Relaxed structures from a DFT study of RuCp2 adsorbed on amorphous HfO2 with 6.7 OH per nm²

They can include metastable forms and reference structures, such as a clean host or a free molecule. Learned potentials proposed many of the starting structures, and made any amorphous part.

A slab (C10H24Hf28O63Ru), relaxed in r2SCAN+rVV10 with the first 49 atoms held:
126
Lattice="11.0452 0 0 -0.3012 10.8186 0 0 0 34" pbc="T T F"
H 3.936 6.808 5
O 4.146 7.473 5.655
H 0.503 1.544 6.021
H 2.618 3.776 6.006
O 1.034 0.885 6.479
O 1.971 3.436 6.627
H 6.892 8.544 6.691
O 1.544 9.102 6.869
O 9.528 8.735 7.066
Hf 3.057 7.979 7.209
H 4.377 10.627 7.22
O 2.018 6.307 7.3
O 4.565 9.685 7.311
O 6.901 8.257 7.61
Hf -0.088 9.996 7.559
O 10.165 4.413 7.75
Hf 2.333 1.742 7.914
O 4.261 1.958 7.916
Hf 1.026 4.792 7.981
H 6.879 6.044 7.958
O 9.872 0.572 8.287
O 6.962 5.309 8.578
O 7.571 2.533 8.751
Hf 8.725 8.243 8.782
O 1.72 0.124 8.932
Hf 5.617 9.168 9.042
O 1.548 3.061 9.13
Hf 8.717 4.309 9.109
O 3.958 7.954 9.117
Hf 5.618 2.347 9.356
O 9.403 6.454 9.389
O 10.53 9.066 9.431
O 5.564 0.263 9.567
Hf 8.797 1.012 9.78
O 7.66 9.826 9.836
O 0.983 5.385 9.872
O 5.046 4.194 9.951
O 6.887 7.56 9.973
O 9.74 2.813 10.215
Hf 6.206 5.764 10.69
O 1.466 8.172 10.661
Hf 0.733 10.249 10.7
Hf -0.152 6.857 10.828
Hf 0.517 3.438 10.92
O 7.726 4.499 10.956
O 4.279 2.079 11.061
O 6.846 1.814 11.203
Hf 3.387 7.977 11.179
O 5.192 9.052 11.168
O 9.954 0.166 11.266
O 0.98 1.478 11.341
O 4.173 6.112 11.329
O 2.796 10.179 11.547
Hf 5.151 0.298 11.635
O 10.304 5.039 11.6
Hf 7.385 8.698 11.744
Hf 4.026 4.002 11.773
O 9.409 8.091 11.793
O 2.087 3.875 12.163
O 6.73 6.89 12.466
O 6.691 10.46 12.487
Hf 7.489 3.13 12.592
O 5.777 4.24 12.607
O 0.451 9.905 12.73
O 0.395 6.871 12.923
Hf 10.79 1.065 12.994
O -0.071 3.155 13.233
O 3.019 8.111 13.241
O 8.86 1.729 13.269
O 4.436 0.144 13.53
Hf 10.233 5.153 13.589
O 8.279 4.721 13.757
Hf 10.163 8.594 13.755
O 7.946 8.765 13.835
Hf 2.25 10.085 13.762
H 5.811 4.861 13.919
O 3.215 5.202 14.018
Hf 7.913 0.127 14.141
O 1.566 1.223 14.079
O 6.568 1.869 14.091
Hf 1.862 3.328 14.165
O 3.894 2.849 14.272
Hf 7.428 6.696 14.372
Hf 1.94 6.798 14.379
O 9.63 10.522 14.403
O 9.466 6.84 14.624
O 0.762 5.049 14.825
O 5.9 5.3 14.841
O 1 8.622 14.863
Hf 4.926 1.339 15.081
H 7.815 3.076 15.681
O 3.117 10.694 15.713
O 6.242 10.698 15.707
Hf 4.208 4.674 15.806
O 6.644 7.638 15.96
H 6.145 9.766 15.984
O 2.387 3.566 16.25
O 2.986 6.468 16.167
H 10.008 1.733 16.543
C 8.487 3.384 16.465
H 6.053 7.14 16.545
H 2.51 10.757 16.456
O 5.138 2.836 16.573
H 1.703 4.109 16.661
C 9.649 2.684 16.913
H 3.176 6.925 16.989
H 5.92 2.909 17.145
H 7.627 5.361 17.099
C 8.387 4.6 17.213
O 4.937 5.526 17.494
C 10.259 3.464 17.947
H 5.601 5.079 18.028
C 9.481 4.648 18.128
H 6.231 0.782 18.282
H 0.104 3.196 18.497
Ru 8.255 2.895 18.582
H 9.686 5.443 18.828
C 6.756 1.36 19.027
H 8.576 0.117 19.403
H 5.404 3.112 19.385
C 8 1.001 19.627
C 6.331 2.601 19.6
C 8.345 2.017 20.57
C 7.316 3.007 20.55
H 9.231 2.036 21.185
H 7.283 3.9 21.156

A slab (C10H24Hf28O63Ru), relaxed in r2SCAN+rVV10 with the first 49 atoms held:
126
Lattice="11.0452 0 0 -0.3012 10.8186 0 0 0 34" pbc="T T F"
H 3.936 6.808 5
O 4.146 7.473 5.655
H 0.503 1.544 6.021
H 2.618 3.776 6.006
O 1.034 0.885 6.479
O 1.971 3.436 6.627
H 6.892 8.544 6.691
O 1.544 9.102 6.869
O 9.528 8.735 7.066
Hf 3.057 7.979 7.209
H 4.377 10.627 7.22
O 2.018 6.307 7.3
O 4.565 9.685 7.311
O 6.901 8.257 7.61
Hf -0.088 9.996 7.559
O 10.165 4.413 7.75
Hf 2.333 1.742 7.914
O 4.261 1.958 7.916
Hf 1.026 4.792 7.981
H 6.879 6.044 7.958
O 9.872 0.572 8.287
O 6.962 5.309 8.578
O 7.571 2.533 8.751
Hf 8.725 8.243 8.782
O 1.72 0.124 8.932
Hf 5.617 9.168 9.042
O 1.548 3.061 9.13
Hf 8.717 4.309 9.109
O 3.958 7.954 9.117
Hf 5.618 2.347 9.356
O 9.403 6.454 9.389
O 10.53 9.066 9.431
O 5.564 0.263 9.567
Hf 8.797 1.012 9.78
O 7.66 9.826 9.836
O 0.983 5.385 9.872
O 5.046 4.194 9.951
O 6.887 7.56 9.973
O 9.74 2.813 10.215
Hf 6.206 5.764 10.69
O 1.466 8.172 10.661
Hf 0.733 10.249 10.7
Hf -0.152 6.857 10.828
Hf 0.517 3.438 10.92
O 7.726 4.499 10.956
O 4.279 2.079 11.061
O 6.846 1.814 11.203
Hf 3.387 7.977 11.179
O 5.192 9.052 11.168
O 9.954 0.166 11.266
O 0.98 1.478 11.341
O 4.173 6.112 11.329
O 2.796 10.179 11.548
Hf 5.151 0.298 11.635
O 10.304 5.039 11.6
Hf 7.385 8.698 11.744
Hf 4.026 4.002 11.773
O 9.409 8.09 11.793
O 2.087 3.875 12.164
O 6.73 6.89 12.466
O 6.691 10.46 12.487
Hf 7.489 3.13 12.592
O 5.777 4.24 12.607
O 0.451 9.905 12.73
O 0.395 6.871 12.923
Hf 10.79 1.065 12.994
O -0.07 3.155 13.233
O 3.02 8.111 13.241
O 8.86 1.729 13.269
O 4.436 0.144 13.531
Hf 10.233 5.153 13.589
O 8.28 4.722 13.756
Hf 10.164 8.594 13.755
O 7.946 8.765 13.835
Hf 2.251 10.085 13.762
H 5.811 4.861 13.919
O 3.216 5.202 14.018
Hf 7.913 0.127 14.141
O 1.567 1.223 14.079
O 6.568 1.869 14.091
Hf 1.863 3.328 14.166
O 3.894 2.849 14.273
Hf 7.43 6.695 14.372
Hf 1.941 6.798 14.38
O 9.631 10.522 14.403
O 9.467 6.84 14.624
O 0.763 5.049 14.825
O 5.901 5.3 14.841
O 1 8.622 14.863
Hf 4.927 1.339 15.081
H 7.818 3.076 15.677
O 3.117 10.693 15.713
O 6.244 10.699 15.708
Hf 4.21 4.674 15.806
O 6.651 7.633 15.964
H 6.146 9.769 15.988
O 2.988 6.468 16.167
O 2.388 3.566 16.25
H 10.01 1.712 16.511
C 8.501 3.376 16.454
H 6.06 7.134 16.549
H 2.51 10.756 16.455
O 5.139 2.835 16.575
H 1.704 4.109 16.662
C 9.663 2.666 16.887
H 3.179 6.927 16.988
H 5.923 2.908 17.145
H 7.665 5.358 17.104
C 8.419 4.591 17.207
O 4.943 5.527 17.493
C 10.29 3.437 17.916
H 5.608 5.083 18.025
C 9.523 4.626 18.111
H 6.209 0.819 18.29
H 0.138 3.16 18.456
Ru 8.289 2.882 18.571
H 9.743 5.417 18.81
C 6.764 1.377 19.029
H 8.56 0.086 19.35
H 5.462 3.155 19.437
C 8.011 0.981 19.597
C 6.381 2.619 19.625
C 8.4 1.976 20.545
C 7.396 2.99 20.56
H 9.299 1.966 21.141
H 7.396 3.875 21.177

A slab (C10H24Hf28O63Ru), relaxed in r2SCAN+rVV10 with the first 49 atoms held:
126
Lattice="11.0452 0 0 -0.3012 10.8186 0 0 0 34" pbc="T T F"
H 3.936 6.808 5
O 4.146 7.473 5.655
H 0.503 1.544 6.021
H 2.618 3.776 6.006
O 1.034 0.885 6.479
O 1.971 3.436 6.627
H 6.892 8.544 6.691
O 1.544 9.102 6.869
O 9.528 8.735 7.066
Hf 3.057 7.979 7.209
H 4.377 10.627 7.22
O 2.018 6.307 7.3
O 4.565 9.685 7.311
O 6.901 8.257 7.61
Hf -0.088 9.996 7.559
O 10.165 4.413 7.75
Hf 2.333 1.742 7.914
O 4.261 1.958 7.916
Hf 1.026 4.792 7.981
H 6.879 6.044 7.958
O 9.872 0.572 8.287
O 6.962 5.309 8.578
O 7.571 2.533 8.751
Hf 8.725 8.243 8.782
O 1.72 0.124 8.932
Hf 5.617 9.168 9.042
O 1.548 3.061 9.13
Hf 8.717 4.309 9.109
O 3.958 7.954 9.117
Hf 5.618 2.347 9.356
O 9.403 6.454 9.389
O 10.53 9.066 9.431
O 5.564 0.263 9.567
Hf 8.797 1.012 9.78
O 7.66 9.826 9.836
O 0.983 5.385 9.872
O 5.046 4.194 9.951
O 6.887 7.56 9.973
O 9.74 2.813 10.215
Hf 6.206 5.764 10.69
O 1.466 8.172 10.661
Hf 0.733 10.249 10.7
Hf -0.152 6.857 10.828
Hf 0.517 3.438 10.92
O 7.726 4.499 10.956
O 4.279 2.079 11.061
O 6.846 1.814 11.203
Hf 3.387 7.977 11.179
O 5.192 9.052 11.168
O 9.955 0.166 11.266
O 0.98 1.478 11.341
O 4.173 6.112 11.329
O 2.796 10.179 11.548
Hf 5.151 0.298 11.635
O 10.304 5.039 11.6
Hf 7.385 8.698 11.744
Hf 4.026 4.002 11.773
O 9.409 8.091 11.793
O 2.087 3.876 12.164
O 6.73 6.89 12.466
O 6.691 10.46 12.488
Hf 7.489 3.13 12.592
O 5.778 4.24 12.606
O 0.452 9.906 12.73
O 0.395 6.871 12.923
Hf 10.79 1.065 12.994
O -0.07 3.155 13.233
O 3.02 8.111 13.241
O 8.86 1.729 13.268
O 4.437 0.144 13.531
Hf 10.234 5.153 13.589
O 8.28 4.722 13.755
Hf 10.163 8.595 13.755
O 7.946 8.765 13.835
Hf 2.251 10.085 13.762
H 5.812 4.861 13.918
O 3.216 5.203 14.019
Hf 7.912 0.128 14.141
O 1.567 1.224 14.079
O 6.568 1.87 14.092
Hf 1.863 3.328 14.165
O 3.894 2.85 14.27
Hf 7.429 6.696 14.371
Hf 1.94 6.799 14.38
O 9.63 10.522 14.403
O 9.467 6.841 14.624
O 0.763 5.049 14.825
O 5.902 5.299 14.84
O 1 8.623 14.863
Hf 4.927 1.34 15.081
H 7.778 3.114 15.694
O 3.117 10.694 15.714
O 6.245 10.703 15.71
Hf 4.21 4.676 15.806
O 6.648 7.634 15.962
H 6.147 9.773 15.991
O 2.389 3.567 16.25
O 2.985 6.467 16.17
H 9.938 1.701 16.526
C 8.474 3.404 16.464
H 6.054 7.135 16.544
H 2.509 10.758 16.455
O 5.136 2.836 16.575
H 1.705 4.11 16.66
C 9.62 2.667 16.895
H 3.179 6.929 16.988
H 5.918 2.911 17.146
H 7.699 5.416 17.101
C 8.433 4.629 17.204
O 4.951 5.533 17.486
C 10.277 3.432 17.909
H 5.635 5.096 18.003
C 9.546 4.644 18.096
H 6.216 0.845 18.36
H 0.123 3.137 18.444
Ru 8.268 2.941 18.589
H 9.793 5.437 18.785
C 6.752 1.438 19.084
H 5.422 3.216 19.396
H 8.558 0.184 19.491
C 6.344 2.7 19.622
C 7.994 1.082 19.69
C 8.354 2.121 20.602
C 7.338 3.122 20.557
H 7.318 4.033 21.135
H 9.243 2.147 21.213

A slab (C10H24Hf28O63Ru), relaxed in r2SCAN+rVV10 with the first 49 atoms held:
126
Lattice="11.0452 0 0 -0.3012 10.8186 0 0 0 34" pbc="T T F"
H 3.936 6.808 5
O 4.146 7.473 5.655
H 0.503 1.544 6.021
H 2.618 3.776 6.006
O 1.034 0.885 6.479
O 1.971 3.436 6.627
H 6.892 8.544 6.691
O 1.544 9.102 6.869
O 9.528 8.735 7.066
Hf 3.057 7.979 7.209
H 4.377 10.627 7.22
O 2.018 6.307 7.3
O 4.565 9.685 7.311
O 6.901 8.257 7.61
Hf -0.088 9.996 7.559
O 10.165 4.413 7.75
Hf 2.333 1.742 7.914
O 4.261 1.958 7.916
Hf 1.026 4.792 7.981
H 6.879 6.044 7.958
O 9.872 0.572 8.287
O 6.962 5.309 8.578
O 7.571 2.533 8.751
Hf 8.725 8.243 8.782
O 1.72 0.124 8.932
Hf 5.617 9.168 9.042
O 1.548 3.061 9.13
Hf 8.717 4.309 9.109
O 3.958 7.954 9.117
Hf 5.618 2.347 9.356
O 9.403 6.454 9.389
O 10.53 9.066 9.431
O 5.564 0.263 9.567
Hf 8.797 1.012 9.78
O 7.66 9.826 9.836
O 0.983 5.385 9.872
O 5.046 4.194 9.951
O 6.887 7.56 9.973
O 9.74 2.813 10.215
Hf 6.206 5.764 10.69
O 1.466 8.172 10.661
Hf 0.733 10.249 10.7
Hf -0.152 6.857 10.828
Hf 0.517 3.438 10.92
O 7.726 4.499 10.956
O 4.279 2.079 11.061
O 6.846 1.814 11.203
Hf 3.387 7.977 11.179
O 5.192 9.052 11.168
O 9.959 0.166 11.261
O 0.983 1.481 11.34
O 4.175 6.114 11.333
O 2.796 10.178 11.547
Hf 5.157 0.299 11.632
O 10.296 5.04 11.594
Hf 7.383 8.697 11.747
Hf 4.03 3.994 11.782
O 9.407 8.094 11.791
O 2.084 3.9 12.159
O 6.74 6.888 12.47
O 6.692 10.461 12.494
Hf 7.485 3.132 12.6
O 5.785 4.256 12.603
O 0.452 9.908 12.728
O 0.392 6.873 12.919
Hf 10.786 1.065 12.987
O -0.074 3.157 13.224
O 3.014 8.116 13.244
O 8.858 1.728 13.265
O 4.436 0.149 13.524
Hf 10.23 5.156 13.579
O 8.29 4.7 13.798
Hf 10.159 8.598 13.75
O 7.944 8.766 13.84
Hf 2.255 10.084 13.756
H 5.809 4.871 13.914
O 3.207 5.227 14.026
Hf 7.911 0.132 14.149
O 1.564 1.229 14.068
O 6.568 1.876 14.096
O 3.893 2.861 14.198
Hf 1.86 3.331 14.15
Hf 7.43 6.699 14.384
Hf 1.924 6.81 14.38
O 9.63 10.521 14.392
O 9.47 6.84 14.625
O 0.75 5.045 14.825
O 5.892 5.315 14.834
O 0.991 8.632 14.86
Hf 4.908 1.363 15.06
H 8.772 2.798 15.61
O 3.116 10.707 15.702
O 6.225 10.718 15.706
Hf 4.198 4.725 15.803
O 6.662 7.641 15.97
H 6.114 9.794 15.998
H 0.703 0.587 16.116
O 2.416 3.552 16.22
O 2.945 6.484 16.18
H 2.531 10.737 16.467
O 5.088 2.87 16.563
H 6.09 7.134 16.568
C 8.798 2.954 16.68
H 1.714 4.016 16.693
H 10.308 4.595 16.897
H 3.138 6.954 16.994
H 5.891 2.958 17.09
C 0.493 0.572 17.175
H 9.571 9.904 17.324
C 9.61 3.913 17.363
H 7.316 1.461 17.466
O 4.933 5.602 17.471
C 7.991 2.284 17.657
C 10.232 10.603 17.814
H 1.957 2.048 18.006
H 5.612 5.202 18.018
Ru 10.069 1.893 18.105
C 1.146 1.356 18.18
C 9.305 3.84 18.757
C 8.303 2.838 18.942
C 10.557 0.086 19.211
C 0.536 1.057 19.436
H 9.749 4.444 19.533
H 7.864 2.544 19.883
H 9.612 10.474 19.962
H 0.804 1.486 20.39
